Relaxed surfaces of NiScSn7Ga15O40 (Pm)

Miller indices refer to the conventional cell with roughly a = 10.1 Å, b = 7.4 Å, c = 9.9 Å, beta = 90.2°. A slab's termination, or an adsorbate's site, needn't be the most stable one. Unless it was free, the lattice is the bulk crystal's, which may come from another functional.

A (021) slab (45 Ga, 3 Ni, 120 O, 3 Sc and 21 Sn atoms), relaxed in r2SCAN with the first 72 atoms held:
192
Lattice="10.1331 0 0 0.0595 21.2874 0 0 0 25.3161" pbc="T T F"
O 3.319 15.698 10.697
O 6.923 5.086 10.759
O 3.252 10.381 10.836
O 6.914 10.396 10.831
O 6.951 21.053 10.826
O 3.29 5.147 10.944
O 6.952 15.774 10.877
O 3.464 20.913 10.878
O 1.803 1.455 12.115
O 1.59 6.879 12.147
O 8.384 12.153 12.144
O 8.653 17.524 12.147
O 8.354 1.522 12.18
O 8.388 6.804 12.175
O 1.833 12.145 12.238
O 1.639 17.458 12.171
O 5.276 6.136 12.425
O 5.124 11.401 12.431
O 5.07 16.806 12.415
O 5.095 0.767 12.458
Sn 10.125 0.376 12.588
Sn 10.115 5.603 12.625
Sn 10.154 11.02 12.589
Ni 10.145 16.4 12.567
Ga 3.094 5.114 12.807
Ga 7.011 5.213 12.77
Ga 3.133 10.493 12.822
Ga 7.057 10.511 12.79
Ga 7.103 15.836 12.778
Sc 3.101 15.877 12.763
Ga 3.163 21.113 12.759
Ga 7.087 21.147 12.771
O 8.775 9.678 13.043
O 8.834 15.139 13.039
O 1.429 20.313 13.022
O 1.398 4.314 13.107
O 8.685 4.344 13.095
O 1.399 9.717 13.149
O 1.283 15.1 13.054
O 8.805 20.353 13.127
O 3.657 3.454 13.429
O 6.414 3.519 13.404
O 3.636 8.765 13.382
O 3.647 14.083 13.434
O 6.528 14.15 13.409
O 6.555 19.442 13.354
O 6.526 8.841 13.47
O 3.666 19.442 13.471
Ga 1.943 2.614 13.743
Ga 8.112 2.683 13.717
Ga 1.859 7.98 13.705
Ga 8.273 7.982 13.742
Ga 1.847 13.414 13.685
Ga 8.285 13.394 13.692
Ga 1.889 18.638 13.743
Ga 8.303 18.615 13.714
Sn 5.061 2.157 13.914
Sn 5.103 7.53 13.883
Sn 5.104 12.795 13.916
Sn 5.133 18.181 13.904
O 10.099 12.46 14.042
O 0.105 1.758 14.063
O 10.163 17.527 14.078
O 3.29 6.362 14.191
O 10.133 6.922 14.181
O 3.222 1.045 14.33
O 6.884 1.06 14.325
O 6.922 11.717 14.32
O 6.952 17.037 14.253
O 6.923 6.438 14.371
O 3.434 11.577 14.372
O 3.319 17.098 14.438
O 4.397 14.918 8.048
O 1.847 10.587 8.639
O 8.531 5.243 8.683
O 8.365 10.598 8.682
O 1.643 15.987 8.673
O 1.861 21.265 8.741
O 8.394 21.28 8.653
O 1.551 5.308 8.792
O 5.5 15.439 8.842
O 8.416 15.945 8.751
O 5.162 4.601 8.936
O 5.167 20.531 8.929
O 5.085 9.88 9.009
Sn 0.043 9.644 9.101
Sn 10.165 20.302 9.104
Sn 10.14 14.928 9.17
Ga 7.055 3.912 9.314
Sc 3.102 3.973 9.266
Ni 10.085 4.269 9.273
O 1.403 13.505 9.344
Ga 3.036 14.482 9.259
Ga 7.027 19.878 9.346
Ga 3.192 9.175 9.379
Ga 7.031 9.187 9.388
O 8.771 13.518 9.443
Ga 7.139 14.528 9.439
O 8.774 18.89 9.375
Ga 3.191 19.848 9.394
O 1.287 3.004 9.514
O 8.781 3.002 9.489
O 1.427 8.28 9.513
O 8.795 8.267 9.529
O 1.412 18.926 9.532
O 6.542 7.422 9.726
O 3.61 2.068 9.807
O 6.497 2.13 9.774
O 3.65 7.384 9.771
O 6.491 12.794 9.85
O 3.648 18.06 9.755
O 3.653 12.786 9.949
O 6.56 18.146 9.958
Ga 8.218 1.313 10.143
Ga 8.286 6.537 10.114
Ga 1.974 11.869 10.147
Ga 1.886 17.216 10.141
Ga 1.86 1.342 10.152
Ga 1.845 6.593 10.188
Ga 8.189 11.879 10.159
Ga 8.302 17.262 10.205
Sn 5.074 0.786 10.307
Sn 5.13 6.131 10.312
Sn 5.076 11.447 10.331
Sn 5.11 16.846 10.345
O 10.074 0.421 10.563
O 10.06 5.577 10.585
O 0.091 11.058 10.566
O 0.045 16.194 10.739
O 8.357 2.743 15.619
O 1.827 13.402 15.581
O 8.368 13.51 15.637
O 1.728 18.836 15.605
O 8.373 18.753 15.628
O 1.815 2.832 15.679
O 1.69 7.943 15.662
O 8.191 8.146 15.765
O 5.351 13.225 15.802
O 5.07 2.195 15.944
Ni 0.474 6.487 15.897
O 5.066 7.679 15.922
O 5.253 18.116 15.932
Sn 0.032 1.689 16.127
Ga 7.575 6.409 16.087
O 9.169 5.445 16.219
Ga 6.97 12.127 16.242
Sn 10.163 12.349 16.161
Sn 10.17 17.683 16.161
Ga 7.046 1.27 16.306
Ga 3.276 11.858 16.276
Ga 3.174 1.343 16.368
Sc 3.244 6.657 16.386
Ga 3.161 17.22 16.351
Ga 7.057 17.282 16.359
O 1.593 10.976 16.602
O 8.573 11.092 16.627
O 8.753 0.405 16.689
O 4.941 10.959 16.73
O 1.456 16.369 16.661
O 1.459 0.461 16.758
O 8.761 16.407 16.757
O 6.547 20.906 16.955
Ga 8.446 3.934 17.104
O 1.586 5.674 17.141
Ga 1.531 9.166 17.13
Ga 1.949 14.585 17.07
Ga 8.245 14.653 17.139
O 6.515 15.655 17.147
Ga 8.307 19.934 17.127
Ga 1.955 19.962 17.091
O 3.754 20.946 17.058
O 6.895 5.055 17.182
O 4.181 5.204 17.228
Ga 8.5 9.281 17.21
O 3.671 15.603 17.176
Ga 1.827 3.87 17.274
Sn 5.119 9.115 17.29
Sn 5.262 3.643 17.386
Sn 5.117 14.264 17.448
Sn 5.149 19.551 17.354
O 0.085 13.883 17.508
O 10.172 19.245 17.529
O 0.011 3.143 17.608
O 3.239 8.533 17.723
O 3.341 13.17 17.692
O 3.306 18.573 17.712
O 6.92 2.573 17.795
O 3.305 2.749 17.793
O 6.922 13.252 17.861
O 6.952 18.606 17.862
O 10.102 8.916 17.952
O 6.876 9.035 18.102

A (021) slab (45 Ga, 3 Ni, 120 O, 3 Sc and 21 Sn atoms), relaxed in r2SCAN with the first 64 atoms held:
192
Lattice="10.1331 0 0 0.0595 21.2874 0 0 0 24.2114" pbc="T T F"
O 1.833 10.791 10.944
O 8.354 0.201 10.974
O 1.61 5.507 11
O 8.623 5.572 10.976
O 8.384 10.858 11.01
O 8.418 16.14 11.004
O 1.62 16.215 10.976
O 1.803 0.194 11.068
O 5.04 4.854 11.245
O 5.124 10.103 11.287
O 5.306 15.473 11.254
O 5.154 20.737 11.26
Ni 10.116 4.449 11.396
Sn 10.154 9.712 11.418
Sn 10.184 20.356 11.419
Sn 10.145 14.939 11.454
Sc 3.071 3.926 11.592
Ga 7.073 3.885 11.608
Ga 3.133 9.162 11.588
Ga 7.057 9.196 11.601
Ga 3.124 14.45 11.637
Ga 7.041 14.549 11.6
Ga 7.087 19.847 11.62
Ga 3.163 19.829 11.651
O 1.254 3.148 11.883
O 8.804 3.188 11.868
O 1.399 8.362 11.851
O 1.428 13.65 11.936
O 8.714 13.681 11.925
O 8.805 19.014 11.873
O 8.775 8.402 11.956
O 1.429 19.053 11.978
O 6.498 2.199 12.238
O 6.526 7.49 12.184
O 6.444 12.855 12.234
O 3.666 18.101 12.211
O 3.617 2.131 12.264
O 3.636 7.491 12.3
O 3.687 12.79 12.258
O 6.555 18.178 12.3
Ga 8.256 1.442 12.521
Ga 1.818 1.462 12.514
Ga 8.273 6.663 12.543
Ga 8.142 12.019 12.547
Ga 1.889 17.316 12.534
Ga 1.859 6.686 12.572
Ga 1.973 11.951 12.572
Ga 8.303 17.318 12.571
Sn 5.074 0.844 12.746
Sn 5.103 6.23 12.734
Sn 5.09 11.493 12.743
Sn 5.133 16.866 12.712
O 10.069 0.508 12.871
O 10.133 5.576 12.907
O 0.135 11.094 12.893
O 3.319 15.698 13.021
O 10.163 16.259 13.011
O 6.923 5.086 13.082
O 6.951 21.053 13.149
O 3.252 10.381 13.16
O 6.914 10.396 13.154
O 6.952 15.774 13.201
O 3.464 20.913 13.201
O 3.29 5.147 13.267
O 1.727 3.958 7.493
O 8.362 9.305 7.502
O 1.889 19.913 7.506
O 8.389 19.901 7.534
O 8.363 3.975 7.582
O 1.832 9.291 7.567
O 1.575 14.621 7.634
O 8.579 14.563 7.564
O 5.128 3.239 7.837
O 5.132 8.552 7.832
O 5.242 13.92 7.814
Sn 10.143 8.326 7.942
O 5.105 19.171 7.892
Sn 10.125 2.951 8.005
Sn 0.082 18.969 7.953
Sc 3.153 13.272 8.103
Ni 10.134 13.597 8.145
O 8.71 1.57 8.23
Ga 3.15 2.536 8.199
Ga 7.01 7.89 8.228
Ga 7.097 13.225 8.226
O 1.418 1.581 8.294
Ga 6.983 2.567 8.258
O 1.393 6.932 8.316
O 8.753 6.927 8.254
Ga 3.163 7.869 8.26
O 1.325 12.317 8.347
O 1.471 17.593 8.332
Ga 3.224 18.506 8.26
Ga 7.09 18.501 8.266
O 8.834 12.331 8.366
O 8.847 17.582 8.398
O 3.664 0.776 8.65
O 3.633 6.092 8.636
O 3.656 11.386 8.615
O 6.546 11.441 8.624
O 3.688 16.697 8.649
O 6.588 16.721 8.562
O 6.474 0.787 8.686
O 6.531 6.129 8.734
Ga 1.87 5.236 8.983
Ga 8.278 5.273 9.038
Ga 1.911 10.634 8.999
Ga 8.264 10.617 8.998
Ga 1.899 15.916 9.024
Ga 8.318 15.869 8.983
Ga 2.006 21.209 9.004
Ga 8.247 21.227 9
Sn 5.088 4.816 9.155
Sn 5.11 10.109 9.169
Sn 5.174 15.445 9.176
Sn 5.129 20.744 9.19
O 10.113 9.743 9.392
O 10.114 14.888 9.411
O 0.109 20.397 9.392
O 0.029 4.26 9.535
O 3.245 3.752 9.594
O 6.909 3.77 9.739
O 3.35 9.005 9.725
O 6.953 9.083 9.701
O 6.997 14.392 9.693
O 3.264 19.71 9.738
O 6.962 19.689 9.715
O 3.327 14.41 9.773
O 1.815 1.488 14.407
O 8.34 6.821 14.448
O 1.665 6.885 14.427
O 8.401 12.184 14.412
O 1.623 17.495 14.442
O 8.643 17.581 14.422
O 8.317 1.539 14.451
O 1.878 12.172 14.543
O 5.159 11.51 14.734
O 5.08 16.852 14.732
O 5.133 0.851 14.763
O 5.212 6.167 14.751
Ni 10.123 16.519 14.92
Sn 10.119 0.47 14.99
Sn 10.121 5.74 15.012
Sn 0.051 11.094 14.987
Ga 7.005 0.003 15.145
Ga 7.052 15.971 15.138
Ga 3.173 21.24 15.11
Ga 3.139 5.28 15.182
Ga 7.008 5.328 15.16
Ga 7.049 10.648 15.157
Sc 3.122 15.964 15.164
Ga 3.221 10.632 15.254
O 1.427 4.458 15.536
O 8.766 9.79 15.473
O 1.252 15.282 15.475
O 8.771 15.25 15.462
O 1.436 20.414 15.507
O 8.7 4.479 15.619
O 3.703 8.863 15.618
O 8.782 20.45 15.559
O 6.438 3.632 15.741
O 1.467 9.84 15.662
Ga 1.642 13.52 15.82
O 6.436 14.319 15.81
O 3.687 19.595 15.798
O 6.54 19.626 15.842
Ga 1.909 2.667 15.922
Ga 8.187 2.705 15.926
O 3.662 3.631 15.903
Ga 1.912 8.023 15.885
Ga 8.269 8.013 15.946
O 6.519 8.994 15.883
Ga 8.241 13.41 15.852
Ga 8.334 18.645 15.937
O 3.469 14.141 15.974
Ga 1.879 18.631 15.954
Sn 5.069 2.251 16.202
Sn 5.117 7.59 16.179
Sn 5.115 18.279 16.177
O 0.034 2.018 16.311
O 10.106 12.721 16.303
Sn 5.091 12.847 16.263
O 10.114 7.325 16.353
O 10.162 17.828 16.4
O 6.934 17.281 16.547
O 3.252 1.259 16.577
O 3.273 6.611 16.568
O 6.993 12.001 16.592
O 6.893 1.327 16.664
O 6.909 6.635 16.663
O 3.291 17.341 16.687
O 3.63 11.625 16.82

A (010) slab (30 Ga, 2 Ni, 80 O, 2 Sc and 14 Sn atoms), relaxed in r2SCAN with the first 48 atoms held:
128
Lattice="9.9685 0 0 -0.0303 10.1331 0 0 0 30.0099" pbc="T T F"
O 2.311 0.112 13.178
O 9.547 1.397 13.178
O 6.807 1.581 13.178
Ga 1.391 1.947 13.178
Ga 8.687 3.09 13.178
O 3.064 3.231 13.178
O 0.489 3.658 13.178
Sn 1.87 5.066 13.178
O 7.589 5.269 13.178
O 0.412 6.415 13.178
O 3.036 6.893 13.178
Ga 8.57 7.007 13.178
Ga 1.3 8.116 13.178
O 6.867 8.379 13.178
O 9.492 8.683 13.178
Sn 8.145 10.11 13.178
O 8.003 3.284 14.911
Sn 3.089 0.001 15.044
Ga 6.322 1.848 15.023
O 5.468 3.623 14.996
O 2.662 5.102 15.029
Sn 6.796 5.094 15.032
O 1.847 8.36 15.024
O 4.479 8.759 14.998
O 4.501 1.383 15.111
O 1.907 1.809 15.109
Ga 3.655 3.114 15.077
O 5.419 6.512 15.105
O 7.984 6.917 15.106
Ga 3.615 7.038 15.053
Ga 6.314 8.262 15.058
O 7.454 10.126 15.098
O 9.396 1.252 16.908
O 6.876 1.6 16.908
Ga 1.226 1.821 16.908
Sc 8.56 3.067 16.908
O 3.182 3.414 16.908
O 0.506 3.619 16.908
O 7.563 5.033 16.908
Sn 1.876 5.08 16.908
O 0.425 6.499 16.908
O 3.022 6.901 16.908
Ga 8.592 7.069 16.908
Ga 1.228 8.259 16.908
O 6.785 8.613 16.908
O 9.331 8.802 16.908
O 2.22 10.076 16.908
Ni 7.98 10.11 16.908
O 7.283 6.529 6.702
O 4.533 8.296 7.04
O 5.165 3.4 7.268
O 7.674 3.128 7.426
O 5.279 0.544 7.52
O 2.513 1.774 7.455
Sn 6.618 4.874 7.535
O 2.55 5.149 7.497
Ga 3.392 3.436 7.649
O 2.076 8.42 7.57
Sn 3.403 10.012 7.593
Ga 3.422 6.886 7.683
Ga 6.137 7.613 7.696
Ga 6.27 1.958 7.881
O 5.091 6.05 8.126
O 9.685 1.397 8.926
O 6.981 8.109 9.228
Ga 1.478 1.915 9.33
Sc 8.639 3.127 9.349
O 0.569 3.688 9.297
O 7.539 4.99 9.35
O 0.361 6.659 9.266
O 2.489 0.04 9.402
Ga 1.362 8.38 9.421
O 3.101 3.374 9.479
Sn 1.778 5.202 9.453
O 2.942 6.942 9.533
O 7.068 1.686 9.592
Ga 8.68 7.43 9.649
O 9.595 9.044 9.748
Ni 8.488 0.351 9.799
O 4.524 1.437 11.232
O 1.903 1.805 11.236
O 4.529 8.788 11.192
O 7.379 9.939 11.228
Sn 3.131 0.037 11.341
Ga 3.653 3.162 11.317
O 5.478 3.673 11.31
O 2.631 5.087 11.31
Sn 6.857 5.113 11.275
O 5.458 6.53 11.314
O 8.061 6.888 11.301
Ga 6.356 8.275 11.266
O 1.916 8.408 11.347
Ga 6.331 1.919 11.372
O 8.073 3.321 11.413
Ga 3.662 7.073 11.351
O 1.873 1.804 18.674
O 7.998 6.863 18.659
O 7.39 0.091 18.836
O 4.489 1.372 18.835
Ga 6.333 1.853 18.81
Ga 3.647 3.112 18.772
O 8.02 3.276 18.828
O 5.461 3.614 18.768
Sn 6.811 5.068 18.841
O 2.645 5.152 18.78
O 5.412 6.489 18.79
Ga 3.583 6.993 18.827
Ga 6.288 8.244 18.802
O 1.815 8.341 18.751
O 4.439 8.721 18.91
Sn 3.022 10.122 18.876
Ga 1.319 1.88 20.507
O 0.352 6.395 20.499
Ga 8.521 6.893 20.507
O 9.458 1.426 20.637
Ga 8.577 3.232 20.605
O 2.863 3.251 20.572
Sn 1.81 5.037 20.609
Ga 1.32 8.15 20.55
O 7.08 8.217 20.59
O 2.082 0.048 20.666
O 7.756 5.109 20.682
O 2.829 6.871 20.748
Sn 8.184 9.973 20.686
O 6.874 2.184 20.774
O 0.405 3.627 21.021
O 9.565 8.602 21.122
O 6.865 1 21.638

A (101) slab (30 Ga, 2 Ni, 80 O, 2 Sc and 14 Sn atoms), relaxed in r2SCAN with the first 50 atoms held:
128
Lattice="7.4614 0 0 0 14.2357 0 0 0 29.2471" pbc="T T F"
O 1.799 7.053 11.851
O 5.662 7.053 11.851
O 3.731 4.741 12.141
O 0 4.781 12.125
Ga 1.85 12.789 12.425
Ga 5.611 12.789 12.425
O 1.802 0.685 12.669
O 5.659 0.685 12.669
O 3.731 13.095 12.901
O 0 12.871 13.007
Ga 3.731 1.031 13.149
Ga 0 1.003 13.208
O 1.797 9.179 13.398
O 5.664 9.179 13.398
O 3.731 6.854 13.673
O 0 6.806 13.886
O 3.731 2.725 14.022
Ga 1.832 7.352 14.012
Ga 5.63 7.352 14.012
O 0 2.674 14.091
Sn 0 4.704 14.127
Sn 3.731 4.709 14.113
O 1.81 12.264 14.546
O 5.651 12.264 14.546
O 1.88 5.239 14.701
O 5.582 5.239 14.701
Ni 0 12.645 14.909
O 0 0.288 14.952
O 3.731 0.486 14.983
Ga 1.886 10.126 15.021
Ga 5.576 10.126 15.021
Sn 3.731 12.76 15.026
O 0 10.692 15.242
O 3.731 10.658 15.179
O 1.913 8.263 15.659
O 5.549 8.263 15.659
Ga 3.731 2.137 15.849
Ga 0 1.985 15.898
O 0 4.212 16.221
O 3.731 4.228 16.226
O 1.885 2.349 16.41
O 5.577 2.349 16.41
Ga 1.855 4.531 16.74
Ga 5.606 4.531 16.74
O 0 12.71 16.79
O 3.731 12.713 17
O 1.997 10.285 17.226
O 5.464 10.285 17.226
Sc 0 10.831 17.471
Ga 3.731 10.904 17.577
O 3.731 7.944 7.632
O 1.788 5.407 7.712
O 5.673 5.407 7.712
O 3.731 3.852 7.811
O 0 7.599 7.859
Sn 3.731 6.025 7.977
Ni 0 5.787 8.071
Ga 1.923 3.361 8.163
Ga 5.538 3.361 8.163
O 0 3.829 8.196
O 1.878 1.521 8.377
O 5.583 1.521 8.377
Ga 3.731 9.324 8.798
Ga 0 9.123 8.901
O 0 11.154 9.032
O 3.731 11.257 8.993
O 1.89 9.484 9.341
O 5.572 9.484 9.341
Ga 1.843 11.609 9.631
Ga 5.618 11.609 9.631
O 0 5.753 9.837
O 3.731 5.786 9.929
O 2.025 3.408 10.157
O 5.437 3.408 10.157
Sn 1.886 1.095 10.311
Sn 5.575 1.095 10.311
Sc 0 3.795 10.432
O 1.792 13.343 10.432
O 5.67 13.343 10.432
Ga 3.731 3.968 10.524
O 0 1.691 10.911
O 0 8.623 10.872
O 3.731 8.539 10.978
O 3.731 1.497 11.116
Sn 1.873 9.161 11.446
Sn 5.589 9.161 11.446
Ga 0 6.599 11.499
O 1.925 11.137 11.475
O 5.536 11.137 11.475
Ga 3.731 6.608 11.615
O 1.855 6.209 17.601
O 5.607 6.209 17.601
Sn 1.891 8.188 17.624
Sn 5.571 8.188 17.624
O 0 1.411 17.964
O 0 8.727 18.135
O 3.731 1.328 18.15
O 3.731 8.645 18.277
Ga 0 13.603 18.376
O 1.867 3.976 18.635
O 5.594 3.976 18.635
Sn 1.866 1.978 18.715
Sn 5.596 1.978 18.715
Ga 3.731 13.56 18.688
O 1.786 13.942 18.914
O 5.675 13.942 18.914
O 3.731 11.657 19.226
O 0 11.801 19.178
Ga 1.851 5.721 19.458
Ga 5.611 5.721 19.458
O 1.837 7.804 19.752
O 5.624 7.804 19.752
O 0 6.075 20.075
O 3.731 6.086 20.06
Ga 3.731 8.043 20.205
Ga 0 8.083 20.204
O 1.789 1.714 20.662
O 5.672 1.714 20.662
O 3.731 13.719 20.765
Ga 1.821 14.127 20.898
Ga 5.64 14.127 20.898
Sn 0 11.528 21.146
Sn 3.731 11.389 21.161
O 0 13.643 21.24
O 0 9.577 21.255
O 3.731 9.446 21.359
O 1.915 12.077 21.674
O 5.546 12.077 21.674

A (001) slab (30 Ga, 2 Ni, 80 O, 2 Sc and 14 Sn atoms), relaxed in r2SCAN with the first 64 atoms held:
128
Lattice="7.4614 0 0 0 10.1331 0 0 0 33.988" pbc="T T F"
O 1.803 3.637 12.457
O 5.658 3.637 12.457
O 1.913 6.527 12.497
O 5.549 6.527 12.497
Ga 1.886 8.304 13.346
Ga 5.576 8.304 13.346
Ga 1.85 1.89 13.357
Ga 5.611 1.89 13.357
O 0 1.54 13.83
Sn 1.877 5.06 13.83
Sn 5.585 5.06 13.83
O 3.731 8.573 13.831
O 3.731 1.775 13.911
O 0 8.553 13.9
O 1.81 0.03 14.503
O 5.651 0.03 14.503
O 3.731 4.887 14.623
O 0 5.123 14.596
Ni 0 0.047 15.029
O 1.802 3.24 15.023
O 5.659 3.24 15.023
O 1.997 6.873 15.031
O 5.464 6.873 15.031
Sn 3.731 0.048 15.193
Ga 0 3.09 15.632
Ga 3.731 3.151 15.609
Sc 0 7.092 15.588
Ga 3.731 7.069 15.715
O 0 1.359 16.376
O 0 8.909 16.418
O 3.731 1.478 16.537
O 3.731 8.765 16.57
O 0 3.665 17.432
O 3.731 3.749 17.418
O 0 6.546 17.504
O 3.731 6.506 17.487
Ga 0 1.907 18.239
Ga 0 8.345 18.218
Ga 3.731 2.05 18.311
Ga 3.731 8.22 18.384
O 1.885 1.809 18.859
O 5.577 1.809 18.859
Sn 0 5.088 18.878
Sn 3.731 5.102 18.872
O 1.799 8.36 18.899
O 5.662 8.36 18.899
O 0 0.094 19.237
O 3.731 10.058 19.298
O 1.88 5.068 19.664
O 5.582 5.068 19.664
O 0 3.271 20.03
O 3.731 3.279 20.044
Sn 1.865 0.038 20.076
Sn 5.597 0.038 20.076
O 3.731 6.941 20.06
O 0 6.758 20.179
Ga 1.855 3.136 20.623
Ga 5.606 3.136 20.623
Ga 1.832 7.06 20.651
Ga 5.63 7.06 20.651
O 1.91 1.417 21.492
O 5.551 1.417 21.492
O 1.797 8.793 21.492
O 5.664 8.793 21.492
O 0 3.379 7.399
O 3.731 3.738 7.353
O 0 6.422 7.36
O 3.731 6.778 7.408
Ga 3.731 2.328 8.447
Ga 0 7.832 8.456
Ga 0 2.018 8.555
Sn 0 4.929 8.611
Sn 3.731 5.226 8.615
Ga 3.731 8.139 8.564
O 2.011 1.737 8.849
O 5.45 1.737 8.849
O 1.719 8.434 8.838
O 5.742 8.434 8.838
O 0 0.317 9.376
O 3.731 9.847 9.371
O 1.863 5.084 9.583
O 5.598 5.084 9.583
Sn 1.865 0.01 10.098
Sn 5.596 0.01 10.098
O 0 3.232 10.105
O 3.731 3.366 10.126
O 0 6.803 10.14
O 3.731 6.918 10.12
Ga 1.899 3.174 10.668
Ga 5.562 3.174 10.668
Ga 1.832 6.954 10.689
Ga 5.629 6.954 10.689
O 1.955 1.411 11.51
O 5.506 1.411 11.51
O 1.791 8.733 11.501
O 5.671 8.733 11.501
O 1.812 3.663 22.43
O 5.65 3.663 22.43
O 1.976 6.587 22.513
O 5.486 6.587 22.513
Ga 1.864 1.894 23.291
Ga 5.598 1.894 23.291
Ga 1.895 8.384 23.299
Ga 5.566 8.384 23.299
O 0 1.536 23.732
O 3.731 1.765 23.849
Sn 1.862 5.09 23.832
Sn 5.599 5.09 23.832
O 0 8.424 23.845
O 3.731 8.443 23.912
O 3.731 4.705 24.517
O 0 5.312 24.456
O 1.851 10.118 24.472
O 5.61 10.118 24.472
O 1.714 3.258 25.01
O 5.748 3.258 25.01
Ni 0 10.092 24.957
O 2.035 6.664 25.276
O 5.426 6.664 25.276
Ga 0 2.661 25.402
Ga 3.731 3.027 25.352
Sn 3.731 0.113 25.483
Sc 0 7.167 25.599
Ga 3.731 7.334 25.557
O 0 1.15 26.33
O 0 8.889 26.283
O 3.731 1.737 26.588
O 3.731 8.724 26.693
